Relaxed structures from a DFT study of the aqueous equilibrium [In(SO4)(H2O)5]⁺ ⇌ [In(SO4)(OH)(H2O)4] + H⁺; ligand, in any protonation state: sulfate

They can include metastable forms and fragments. Learned potentials proposed many of the starting structures.

A dissolved species (10 H, 1 In, 9 O and 1 S atoms, charge +1, singlet), relaxed in B3LYP-D4 in a continuum of water:
21
pbc="F F F"
In 0.442 0.145 -0.08
O -0.662 -1.044 1.305
S -2.181 -1.291 1.2
O -2.419 -1.959 -0.103
O -2.573 -2.123 2.328
O -2.839 0.038 1.223
O -1.161 1.67 -0.012
O 1.549 1.457 -1.458
O 2.081 -1.33 -0.213
O 1.521 1.135 1.571
O -0.585 -0.934 -1.705
H -0.923 2.474 0.481
H -1.916 1.236 0.484
H 1.976 0.998 -2.204
H 1.014 2.17 -1.851
H 2.099 -1.846 -1.039
H 2.98 -0.976 -0.094
H 1.428 0.686 2.43
H 2.476 1.259 1.433
H -0.938 -0.369 -2.413
H -1.369 -1.397 -1.281

A dissolved species (12 H, 1 In, 10 O and 1 S atoms, charge +1, singlet), relaxed in B3LYP-D4 in a continuum of water:
24
pbc="F F F"
In 0.094 -0.303 0.254
O -1.833 0.536 0.028
S -2.37 1.609 -0.943
O -2.732 2.783 -0.151
O -1.251 1.925 -1.885
O -3.505 1.023 -1.654
O -0.981 -1.402 1.961
O -0.31 -2.451 -0.406
O 0.931 1.798 -0.292
O 0.164 -0.368 -2.057
O 0.713 0.756 2.185
O 2.174 -1.052 0.366
H 1.085 0.19 2.882
H -0.322 0.45 -2.329
H 0.29 2.149 -0.957
H -1.284 -0.815 2.675
H 2.834 -0.365 0.565
H 0.072 -2.657 -1.275
H 1.79 1.753 -0.745
H 1.36 1.464 2.032
H -0.456 -2.093 2.398
H 2.484 -1.506 -0.438
H 1.065 -0.273 -2.409
H -0.012 -3.154 0.195

A dissolved species (10 H, 1 In, 9 O and 1 S atoms, charge +1, singlet), relaxed in B3LYP-D4 in a continuum of water:
21
pbc="F F F"
In -0.327 0.305 0.055
O 0.728 -0.405 -1.658
S 1.8 -1.512 -1.612
O 2.277 -1.72 -2.972
O 2.873 -1.037 -0.705
O 1.149 -2.721 -1.051
O -0.735 -1.805 0.561
O -0.091 2.393 -0.618
O -1.28 0.896 1.958
O 1.615 0.428 1.1
O -2.259 0.352 -1.011
H -2.253 0.884 1.949
H 0.756 2.8 -0.361
H -2.862 -0.374 -0.767
H -0.611 -2.03 1.499
H 2.256 -0.115 0.551
H 1.616 0.046 1.994
H -2.774 1.173 -0.919
H -1.023 1.775 2.291
H -0.068 -2.343 0.039
H -0.786 3.009 -0.323

A dissolved species (10 H, 1 In, 9 O and 1 S atoms, charge +1, singlet), relaxed in B3LYP-D4 in a continuum of water:
21
pbc="F F F"
In 0.304 -0.311 -0.221
O -1.069 -0.453 1.406
S -2.03 0.685 1.809
O -2.781 0.237 2.973
O -2.906 0.943 0.639
O -1.195 1.875 2.098
O 1.763 -0.102 -1.86
O 0.875 1.718 0.453
O 1.888 -1.31 0.946
O -0.219 -2.319 -0.965
O -1.342 0.511 -1.443
H 1.541 -0.602 -2.666
H 1.931 0.814 -2.147
H 0.194 1.962 1.147
H 1.746 1.763 0.883
H 1.849 -1.139 1.904
H 2.795 -1.09 0.668
H 0.53 -2.933 -1.06
H -0.688 -2.327 -1.819
H -2.068 0.765 -0.798
H -1.117 1.313 -1.945

A dissolved species (10 H, 1 In, 9 O and 1 S atoms, charge +1, singlet), relaxed in B3LYP-D4 in a continuum of water:
21
pbc="F F F"
In 0.069 -0.484 -0.071
O 1.337 1.231 -0.043
S 0.816 2.678 0.07
O -0.079 2.906 -1.091
O 0.047 2.763 1.336
O 1.971 3.564 0.063
O 1.3 -1.407 -1.652
O -1.144 0.542 -1.603
O -1.233 -2.252 -0.232
O 1.279 -1.552 1.438
O -1.055 0.382 1.624
H -2.104 0.494 -1.461
H -2.021 0.375 1.511
H 1.511 -2.348 -1.521
H -1.583 -2.59 0.612
H 1.525 -2.467 1.213
H -0.775 1.345 1.668
H -2.001 -2.144 -0.822
H 0.882 -1.588 2.327
H -0.889 1.511 -1.546
H 2.148 -0.959 -1.818

A dissolved species (10 H, 1 In, 9 O and 1 S atoms, charge +1, singlet), relaxed in B3LYP-D4 in a continuum of water:
21
pbc="F F F"
In 0.077 -0.482 -0.084
O 1.299 1.265 0.005
S 0.74 2.695 0.15
O -0.147 2.932 -1.016
O -0.046 2.726 1.408
O 1.871 3.61 0.181
O 1.339 -1.314 -1.692
O -1.154 0.559 -1.591
O -1.183 -2.275 -0.303
O 1.333 -1.567 1.376
O -1.06 0.303 1.64
H -2.114 0.486 -1.453
H -2.027 0.263 1.537
H 1.57 -2.255 -1.597
H -1.509 -2.657 0.533
H 1.572 -2.48 1.133
H -0.814 1.274 1.705
H -1.966 -2.159 -0.871
H 0.96 -1.614 2.274
H -0.92 1.531 -1.508
H 2.179 -0.842 -1.827

A dissolved species (10 H, 1 In, 9 O and 1 S atoms, charge +1, singlet), relaxed in B3LYP-D4 in a continuum of water:
21
pbc="F F F"
In 0.451 0.149 -0.078
O -0.646 -1.051 1.302
S -2.165 -1.3 1.199
O -2.404 -1.962 -0.107
O -2.553 -2.138 2.324
O -2.824 0.028 1.229
O -1.155 1.671 -0.005
O 1.582 1.443 -1.454
O 2.094 -1.326 -0.18
O 1.525 1.172 1.559
O -0.584 -0.914 -1.711
H -0.917 2.472 0.492
H -1.909 1.233 0.49
H 1.917 0.997 -2.253
H 1.094 2.226 -1.767
H 1.943 -2.047 -0.818
H 2.969 -0.957 -0.395
H 1.402 0.762 2.434
H 2.486 1.262 1.436
H -0.944 -0.339 -2.408
H -1.364 -1.383 -1.287

A dissolved species with 12 outer waters (34 H, 1 In, 21 O and 1 S atoms, charge +1, singlet), relaxed in B3LYP-D4 in a continuum of water:
57
pbc="F F F"
In 0.417 -0.133 -0.579
O -1.199 -1.409 0.079
S -2.683 -1.061 0.08
O -3.065 -0.695 -1.304
O -3.405 -2.238 0.568
O -2.873 0.104 0.983
O -0.81 1.56 0.032
O 1.959 1.196 -1.36
O 1.624 -1.819 -1.212
O 1.288 -0.13 1.463
O -0.63 -0.182 -2.535
H -0.549 2.505 0.203
H -1.625 1.32 0.527
H 2.688 1.297 -0.695
H 1.643 2.104 -1.638
H 1.179 -2.712 -1.068
H 2.504 -1.854 -0.748
H 1.587 -1.034 1.783
H 2.116 0.407 1.436
H -0.723 0.721 -2.953
H -1.556 -0.448 -2.322
O 3.886 -1.802 0.252
H 3.449 -2.177 1.054
H 4.634 -2.384 0.048
O 0.404 -4.113 -0.829
H 0.926 -4.876 -1.121
H 0.306 -4.222 0.15
O -1.905 -2.954 2.932
H -2.514 -2.822 2.175
H -1.571 -2.048 3.125
O 0.922 3.511 -2.18
H 1.444 4.076 -2.77
H 0.164 3.163 -2.72
O -1.117 -0.247 3.181
H -1.784 -0.013 2.501
H -0.267 -0.117 2.72
O 3.689 0.909 0.678
H 4.008 -0.013 0.535
H 4.437 1.418 1.025
O 2.207 -2.473 2.295
H 1.513 -3.179 2.19
H 2.457 -2.476 3.231
O 0.214 -4.232 1.897
H 0.282 -5.104 2.315
H -0.596 -3.799 2.292
O -1.13 2.279 -3.432
H -2.018 2.283 -2.968
H -1.312 2.408 -4.375
O -0.294 4.143 0.153
H 0.234 4.121 -0.684
H 0.27 4.547 0.83
O -3.408 2.063 -2.058
H -3.321 2.673 -1.287
H -3.332 1.155 -1.698
O -3.094 3.917 -0.017
H -3.53 4.756 -0.228
H -2.139 4.133 0.052

A dissolved species with 12 outer waters (36 H, 1 In, 22 O and 1 S atoms, charge +1, singlet), relaxed in B3LYP-D4 in a continuum of water:
60
pbc="F F F"
In -0.399 0.869 -0.39
O -0.023 0.936 1.705
S -0.727 1.515 2.925
O -1.561 2.646 2.523
O 0.328 1.902 3.879
O -1.561 0.429 3.513
O -1.908 -0.798 0.181
O -0.343 0.858 -2.588
O -2.468 1.695 -0.861
O 1.788 1.535 -0.449
O -0.314 3.204 -0.439
O 0.715 -1.139 -0.599
H -2.592 -0.906 -0.526
H -1.492 -1.667 0.294
H -0.784 0.071 -3.015
H 0.592 0.885 -2.923
H -2.978 1.02 -1.369
H -3.08 1.944 -0.109
H 2.344 0.987 0.174
H 2.155 1.422 -1.354
H 0.549 3.525 -0.745
H -0.979 3.591 -1.029
H 0.981 -1.504 0.292
H 1.553 -1.135 -1.131
O 5.054 -0.753 -0.399
H 4.483 -0.421 0.339
H 5.565 -1.484 -0.02
O 3.195 0.137 1.352
H 2.619 -0.616 1.618
H 3.194 0.769 2.116
O 3.004 1.918 3.393
H 2.026 1.948 3.538
H 3.242 2.809 3.097
O -0.595 -2.102 3.443
H -0.965 -1.183 3.474
H -1.304 -2.647 3.07
O -4.296 2.277 0.992
H -5.154 2.245 0.543
H -4.292 1.491 1.599
O -0.586 -3.148 -2.004
H -0.1 -2.491 -1.453
H 0.095 -3.749 -2.343
O 1.512 -2.025 1.782
H 0.743 -2.073 2.416
H 1.931 -2.898 1.799
O -3.577 -0.566 -1.931
H -3.028 -0.876 -2.692
H -4.487 -0.857 -2.09
O 3.015 -1.376 -2.052
H 3.82 -1.242 -1.482
H 3.126 -2.232 -2.491
O 2.283 0.968 -3.103
H 2.664 0.072 -2.921
H 2.791 1.36 -3.828
O -1.6 -1.266 -3.624
H -1.574 -1.451 -4.575
H -1.212 -2.056 -3.161
O -4.114 0.105 2.633
H -3.182 0.201 2.952
H -4.094 -0.673 2.055

A dissolved species (9 H, 1 In, 9 O and 1 S atoms, singlet), relaxed in B3LYP-D4 in a continuum of water:
20
pbc="F F F"
In -0.326 0.143 -0.736
O 0.029 -1.033 1.038
S 1.081 -0.768 2.123
O 0.823 0.591 2.664
O 0.935 -1.799 3.145
O 2.411 -0.815 1.468
O -0.368 -1.857 -1.788
O 1.915 0.086 -0.978
O -0.228 1.929 0.636
O -0.74 1.097 -2.5
O -2.504 -0.167 -0.174
H -1.155 -2.007 -2.338
H 2.3 -0.216 -0.106
H -3.065 0.613 -0.33
H -0.995 2.015 -2.324
H 0.188 1.604 1.487
H 2.312 0.951 -1.175
H 0.339 2.646 0.306
H -0.322 -2.615 -1.18
H -2.63 -0.398 0.762

A dissolved species (9 H, 1 In, 9 O and 1 S atoms, singlet), relaxed in B3LYP-D4 in a continuum of water:
20
pbc="F F F"
In -0.341 0.13 -0.726
O 0.086 -1.025 1.045
S 1.153 -0.725 2.105
O 0.869 0.629 2.646
O 1.059 -1.754 3.134
O 2.47 -0.737 1.422
O -0.367 -1.874 -1.771
O 1.894 0.114 -1.027
O -0.254 1.927 0.633
O -0.798 1.078 -2.483
O -2.501 -0.222 -0.12
H -1.159 -2.032 -2.313
H 2.307 -0.165 -0.161
H -3.079 0.548 -0.257
H -1.17 1.953 -2.294
H 0.186 1.616 1.477
H 2.266 0.984 -1.247
H 0.293 2.651 0.286
H -0.308 -2.63 -1.163
H -2.606 -0.468 0.815

A dissolved species (9 H, 1 In, 9 O and 1 S atoms, singlet), relaxed in B3LYP-D4 in a continuum of water:
20
pbc="F F F"
In 0.463 -0.103 0.521
O -0.902 -1.631 -0.216
S -1.476 -1.721 -1.632
O -0.329 -1.803 -2.572
O -2.328 -2.903 -1.705
O -2.242 -0.469 -1.875
O -0.981 1.325 -0.42
O 1.532 -0.287 -1.445
O 1.614 1.825 0.855
O 1.838 -1.247 1.524
O -0.866 0.215 2.325
H 1.075 2.578 1.153
H -0.389 0.264 3.172
H -0.557 2.015 -0.957
H 1.663 0.558 -1.907
H 1.59 -1.304 2.459
H -1.415 1.016 2.281
H 2.321 1.728 1.516
H 0.944 -0.844 -2.033
H -1.553 0.787 -1.046

A dissolved species (11 H, 1 In, 10 O and 1 S atoms, singlet), relaxed in B3LYP-D4 in a continuum of water:
23
pbc="F F F"
In -0.371 -0.28 -0.439
O 0.173 -0.066 1.617
S 1.042 1.078 2.167
O 0.252 2.323 2.041
O 2.253 1.146 1.308
O 1.365 0.758 3.552
O 1.883 -1.171 -0.411
O -0.438 -2.57 0.012
O 1.068 1.489 -1.15
O -0.77 -0.479 -2.437
O -1.489 1.737 0.035
O -2.527 -0.791 0.302
H 2.37 -0.557 0.177
H 2.325 -1.104 -1.273
H -1.084 -3.073 -0.511
H 0.431 -2.952 -0.202
H 1.704 1.599 -0.404
H 1.605 1.19 -1.901
H -1.333 -1.256 -2.57
H -1.428 2.363 -0.705
H -0.961 2.143 0.771
H -2.969 -1.513 -0.176
H -3.102 -0.014 0.197

A dissolved species (11 H, 1 In, 10 O and 1 S atoms, singlet), relaxed in B3LYP-D4 in a continuum of water:
23
pbc="F F F"
In -0.096 0.401 -0.537
O 0.454 0.397 1.528
S 0.348 -0.829 2.45
O 1.009 -1.956 1.741
O -1.092 -1.113 2.632
O 1.018 -0.498 3.702
O 2.087 -0.632 -0.596
O -0.464 -1.973 -0.585
O 1.518 2.045 -0.825
O -0.528 0.458 -2.537
O -1.109 2.459 -0.101
O -2.221 0.007 0.423
H 2.201 -1.221 -1.359
H 2.085 -1.223 0.186
H -0.003 -2.357 -1.349
H 0.023 -2.308 0.204
H 2.354 1.638 -1.107
H 1.309 2.713 -1.498
H -1.023 -0.34 -2.78
H -2.058 2.307 0.045
H -1.054 3.105 -0.825
H -2.02 -0.446 1.282
H -2.738 -0.632 -0.094

A dissolved species with 12 outer waters (33 H, 1 In, 21 O and 1 S atoms, singlet), relaxed in B3LYP-D4 in a continuum of water:
56
pbc="F F F"
In 0.228 -0.707 -0.699
O 1.76 -1.411 0.732
S 2.608 -0.567 1.663
O 1.665 0.231 2.513
O 3.415 -1.467 2.491
O 3.436 0.343 0.85
O 0.808 -2.277 -2.112
O 1.982 0.436 -1.457
O -0.327 0.899 0.785
O -1.261 0.05 -1.97
O -0.988 -2.125 0.485
H 1.022 -1.869 -3.001
H 2.636 0.532 -0.723
H -1.974 -2.015 0.392
H -1.789 0.705 -1.489
H 0.268 0.785 1.566
H 1.8 1.357 -1.815
H -0.149 1.829 0.454
H 0.063 -2.93 -2.275
H -0.795 -2.002 1.454
O 1.385 2.818 -2.425
H 0.716 2.454 -3.049
H 0.898 3.138 -1.634
O -0.355 -1.696 3.089
H -1.065 -1.434 3.695
H 0.263 -0.933 3.056
O -3.63 -1.674 0.297
H -3.571 -0.727 0.592
H -4.189 -2.129 0.944
O -0.17 1.206 -4.049
H -0.841 1.438 -4.708
H -0.664 0.782 -3.279
O -3.055 -1.903 -2.442
H -3.453 -1.94 -1.548
H -2.391 -1.166 -2.345
O -1.243 -3.901 -2.562
H -1.389 -4.502 -1.815
H -1.978 -3.229 -2.507
O -3.124 0.896 0.956
H -3.417 1.207 1.826
H -2.141 0.901 0.997
O 0.339 3.368 0.091
H 1.021 3.381 0.821
H -0.307 4.054 0.316
O 1.362 -1.052 -4.425
H 0.814 -0.227 -4.403
H 1.061 -1.537 -5.208
O 2.11 3.074 2.096
H 1.803 3.55 2.902
H 2.018 2.122 2.304
O 1.796 -3.509 3.683
H 0.945 -3.039 3.579
H 2.44 -2.879 3.3
O 1.229 4.532 4.289
H 0.473 4.127 4.743
H 1.902 4.632 4.982

A dissolved species with 12 outer waters (35 H, 1 In, 22 O and 1 S atoms, singlet), relaxed in B3LYP-D4 in a continuum of water:
59
pbc="F F F"
In -0.045 0.268 0.443
O -0.038 -1.002 2.163
S 0.368 -0.926 3.623
O 0.54 0.487 4.008
O -0.688 -1.588 4.4
O 1.657 -1.657 3.758
O -0.721 -1.441 -0.945
O 1.781 -1.034 -0.095
O -0.665 1.896 2.061
O -0.168 1.733 -1.025
O -2.382 0.109 0.706
H -1.654 -1.362 -1.257
H 2.482 -0.976 0.592
H -2.857 -0.135 -0.124
H -0.961 1.634 -1.587
H -0.175 1.642 2.879
H 2.22 -0.78 -0.948
H -0.336 2.767 1.725
H -0.637 -2.32 -0.472
H -2.838 0.901 1.079
O 1.967 1.496 0.959
H 1.871 2.316 1.466
H 2.613 0.939 1.452
O 1.759 -3.818 1.994
H 2.534 -3.643 1.439
H 1.741 -3.07 2.635
O -3.388 2.253 2.073
H -2.424 2.318 2.257
H -3.601 3.05 1.564
O 2.909 -0.356 -2.457
H 2.625 0.58 -2.627
H 3.873 -0.38 -2.549
O -2.199 1.399 -3.048
H -2.72 2.11 -3.449
H -1.479 1.179 -3.701
O -3.203 -0.694 -1.734
H -2.969 0.056 -2.341
H -3.984 -1.137 -2.095
O 0.08 3.952 0.471
H -0.63 4.59 0.304
H -0.055 3.22 -0.195
O 3.438 -0.524 2.038
H 4.379 -0.689 2.196
H 2.936 -0.962 2.768
O -0.084 0.744 -4.594
H 0.115 -0.16 -4.246
H 0.584 1.306 -4.146
O -0.473 -3.735 0.38
H -0.392 -4.512 -0.194
H 0.335 -3.753 0.954
O 1.706 2.011 -2.835
H 1.024 1.958 -2.093
H 2.11 2.889 -2.781
O -3.07 -1.703 2.819
H -2.826 -1.124 2.068
H -2.273 -1.698 3.388
O 0.623 -1.658 -3.403
H 1.524 -1.348 -3.174
H 0.144 -1.618 -2.546
